Relaxed structures from a DFT study of one Sb atom on free-standing monolayer h-BN with a six-atom hole (one ring) whose 6 rim atoms each carry one H

They can include metastable forms and reference structures, such as a clean host or a free molecule. Learned potentials proposed many of the starting structures, and made any amorphous part.

A slab (B33H6N33Sb, net moment 1 μB), relaxed in r2SCAN+rVV10:
73
Lattice="14.9964 0 0 -7.4982 12.9873 0 0 0 14" pbc="T T F"
Sb 14.84 0.071 5.471
N 6.23 0.717 8.247
N 7.477 2.881 8.245
B 6.23 3.603 8.243
N 6.228 5.044 8.241
N 8.726 5.044 8.245
B 4.979 5.766 8.248
B 7.477 5.763 8.244
N 9.977 7.206 8.248
N -1.269 9.373 8.247
N 3.733 0.722 8.287
N 8.724 0.717 8.267
N 11.22 0.723 8.349
B 4.986 1.441 8.259
B 7.477 1.438 8.25
B 9.969 1.441 8.295
B 2.511 1.456 8.34
N -0.021 2.945 8.349
N 2.487 2.881 8.308
N 4.981 2.882 8.254
N 9.973 2.882 8.28
N 12.467 2.882 8.348
B -1.273 3.612 8.334
B 1.23 3.611 8.315
B 3.735 3.607 8.269
B 8.724 3.603 8.254
B 11.219 3.607 8.295
N 3.73 5.047 8.255
N 11.224 5.046 8.267
N -1.275 5.053 8.292
N 1.232 5.053 8.282
B -2.522 5.769 8.271
B -0.021 5.769 8.277
B 2.479 5.769 8.264
B 9.976 5.766 8.251
N -2.52 7.209 8.254
N -0.021 7.211 8.257
N 2.478 7.21 8.257
N 4.977 7.206 8.256
N 7.477 7.205 8.255
B -3.768 7.928 8.252
B -1.27 7.931 8.252
B 1.228 7.931 8.257
B 3.726 7.928 8.265
B 6.226 7.922 8.27
B 8.728 7.922 8.26
N -3.765 9.366 8.255
N 1.227 9.373 8.258
N 3.723 9.367 8.284
N 6.231 9.366 8.311
N 8.723 9.366 8.288
B -5.013 10.089 8.274
B -2.518 10.094 8.251
B -0.021 10.094 8.252
B 2.475 10.094 8.278
B 4.97 10.089 8.318
B 7.477 10.058 8.342
N -4.965 11.506 8.275
N -2.512 11.538 8.255
N -0.021 11.538 8.254
N 2.469 11.538 8.294
H -5.835 12.009 8.286
B -3.761 12.257 8.273
B -1.268 12.259 8.251
B 1.225 12.26 8.271
B 3.718 12.257 8.336
H 1.478 0.858 8.424
B 12.442 1.457 8.41
H -0.021 1.94 8.374
H 7.479 11.251 8.427
N 4.922 11.506 8.352
H 5.792 12.008 8.378
H 13.473 0.861 8.529

A slab (B33H6N33Sb, net moment 1 μB), relaxed in r2SCAN+rVV10:
73
Lattice="14.9964 0 0 -7.4982 12.9873 0 0 0 14" pbc="T T F"
H 1.491 0.861 5.484
H 13.486 0.859 5.542
B 2.522 1.457 5.594
B 12.453 1.456 5.634
H -0.011 1.941 5.617
N -0.011 2.945 5.643
N 2.497 2.882 5.65
B 7.487 10.058 5.64
H 7.487 11.251 5.551
N -4.954 11.507 5.648
H -5.824 12.009 5.623
N 3.744 0.723 5.651
N 6.24 0.717 5.725
N 8.734 0.717 5.738
N 11.231 0.723 5.689
B 4.996 1.441 5.7
B 7.487 1.439 5.739
B 9.979 1.441 5.723
N 4.991 2.883 5.714
N 7.487 2.882 5.745
N 9.983 2.883 5.731
N 12.478 2.882 5.674
B -1.262 3.612 5.672
B 1.241 3.612 5.661
B 3.745 3.607 5.7
B 6.24 3.604 5.738
B 8.735 3.604 5.744
B 11.23 3.607 5.716
N 3.741 5.047 5.725
N 6.238 5.045 5.745
N 8.736 5.045 5.748
N 11.234 5.047 5.732
N -1.264 5.053 5.706
N 1.243 5.053 5.7
B -2.512 5.77 5.725
B -0.011 5.77 5.713
B 2.49 5.77 5.721
B 4.989 5.766 5.739
B 7.487 5.764 5.745
B 9.986 5.766 5.741
N -2.51 7.21 5.733
N -0.011 7.212 5.732
N 2.488 7.21 5.735
N 4.988 7.207 5.739
N 7.487 7.206 5.733
N 9.987 7.207 5.733
B -3.758 7.928 5.726
B -1.26 7.932 5.733
B 1.238 7.932 5.737
B 3.736 7.929 5.734
B 6.237 7.923 5.725
B 8.738 7.923 5.718
N -3.755 9.367 5.708
N -1.259 9.373 5.733
N 1.237 9.373 5.74
N 3.733 9.367 5.726
N 6.241 9.366 5.691
N 8.734 9.366 5.678
B -5.002 10.089 5.676
B -2.507 10.094 5.715
B -0.011 10.095 5.737
B 2.486 10.094 5.732
B 4.981 10.09 5.702
N -2.501 11.538 5.702
N -0.011 11.538 5.735
N 2.48 11.538 5.726
N 4.933 11.507 5.694
H 5.803 12.009 5.677
B -3.75 12.257 5.663
B -1.257 12.26 5.721
B 1.235 12.26 5.734
B 3.729 12.257 5.701
Sb 0.066 0.048 8.516

A slab (B33H6N33Sb, net moment 1 μB), relaxed in r2SCAN+rVV10:
73
Lattice="14.9964 0 0 -7.4982 12.9873 0 0 0 14" pbc="T T F"
H 7.555 10.913 5.524
H 13.444 0.885 6.182
B 12.418 1.478 6.337
H 5.772 12.007 6.258
N 11.196 0.745 6.425
H 1.501 0.837 6.374
N 12.449 2.902 6.431
N 4.901 11.524 6.413
B 9.95 1.464 6.535
H -0.037 1.948 6.469
N -0.034 2.955 6.476
B -1.286 3.624 6.473
B 11.203 3.627 6.519
N -1.284 5.066 6.541
B 7.491 10.223 6.531
B 3.703 12.276 6.465
N 8.704 0.74 6.625
B 2.489 1.462 6.621
N 2.473 2.888 6.616
N 9.954 2.906 6.553
B 1.215 3.622 6.554
B 8.709 3.631 6.623
N 1.222 5.065 6.598
N 8.712 5.071 6.639
N 11.212 5.066 6.578
B -2.53 5.78 6.586
B -0.031 5.782 6.595
B 9.963 5.788 6.634
N 3.705 9.389 6.64
N 6.22 9.422 6.645
B 2.466 10.114 6.636
B 4.967 10.104 6.561
N 2.451 11.561 6.589
B 1.211 12.282 6.644
B 7.463 1.464 6.692
N 4.964 2.898 6.728
N 7.46 2.905 6.675
B 3.719 3.627 6.689
B 6.215 3.632 6.701
N 3.72 5.067 6.688
N 6.216 5.072 6.692
B 2.468 5.788 6.657
B 4.97 5.803 6.698
B 7.465 5.806 6.668
N -2.523 7.22 6.659
N -0.031 7.226 6.653
N 2.466 7.228 6.677
N 4.972 7.243 6.697
N 7.472 7.244 6.669
N 9.973 7.228 6.691
B -3.771 7.928 6.721
B -1.277 7.943 6.69
B 1.219 7.949 6.673
B 3.717 7.954 6.68
B 6.224 7.994 6.682
B 8.722 7.963 6.694
N 1.213 9.393 6.683
B -0.029 10.113 6.723
N -0.041 11.559 6.722
N 3.706 0.724 6.846
N 6.212 0.736 6.775
B 4.971 1.461 6.785
N -1.279 9.391 6.762
N 8.754 9.402 6.754
B -1.28 12.283 6.79
N -3.757 9.369 6.859
B -2.519 10.101 6.856
N -2.539 11.558 6.901
B -5.016 10.03 6.979
B -3.763 12.292 7.027
N -4.968 11.474 7.511
Sb 7.92 12.031 8.117
H -4.66 11.309 8.476

A slab (B33H6N33Sb, net moment 1 μB), relaxed in r2SCAN+rVV10:
73
Lattice="14.9964 0 0 -7.4982 12.9873 0 0 0 14" pbc="T T F"
Sb 7.485 12.807 5.466
N 7.519 2.864 8.245
B 6.272 3.586 8.246
B 8.766 3.586 8.249
N 1.274 5.035 8.25
N 3.772 5.029 8.246
N 6.27 5.027 8.248
N 8.768 5.027 8.249
N 11.265 5.029 8.249
B 0.021 5.752 8.247
B 2.522 5.752 8.249
N 0.021 7.194 8.244
N 3.775 0.705 8.303
N 6.272 0.699 8.257
N 8.766 0.699 8.262
N 11.263 0.705 8.319
B 2.552 1.439 8.329
B 5.027 1.423 8.267
B 7.519 1.421 8.252
B 10.011 1.423 8.277
B 12.485 1.439 8.348
H 0.021 1.921 8.276
N 0.021 2.926 8.265
N 2.528 2.864 8.279
N 5.023 2.865 8.253
N 10.015 2.865 8.26
N 12.509 2.864 8.289
B -1.231 3.594 8.27
B 1.272 3.594 8.265
B 3.777 3.589 8.256
B 11.261 3.589 8.263
N -1.233 5.035 8.252
B 5.021 5.748 8.253
B 7.519 5.746 8.258
B 10.017 5.748 8.253
B -2.48 5.752 8.25
N -2.478 7.192 8.253
N 2.52 7.192 8.254
N 5.019 7.189 8.272
N 7.519 7.188 8.285
N 10.019 7.189 8.269
B -3.726 7.91 8.271
B -1.228 7.914 8.251
B 1.27 7.914 8.252
B 3.768 7.91 8.275
B 6.268 7.905 8.302
B 8.77 7.905 8.299
N -3.723 9.349 8.292
N 3.765 9.349 8.3
N -1.227 9.355 8.256
N 1.269 9.355 8.26
B -4.971 10.071 8.334
B -2.476 10.076 8.276
B 0.021 10.077 8.258
B 2.517 10.076 8.284
B 5.012 10.071 8.346
N -4.922 11.488 8.347
N -2.47 11.52 8.281
N 0.021 11.52 8.259
N 2.511 11.52 8.291
B -3.719 12.239 8.312
B -1.226 12.242 8.264
B 1.267 12.242 8.269
B 3.76 12.239 8.328
H 1.518 0.843 8.406
H 13.519 0.844 8.434
N 6.272 9.348 8.358
N 8.766 9.348 8.352
B 7.519 10.039 8.415
N 4.963 11.488 8.367
H -5.792 11.991 8.372
H 5.833 11.991 8.396
H 7.519 11.229 8.534
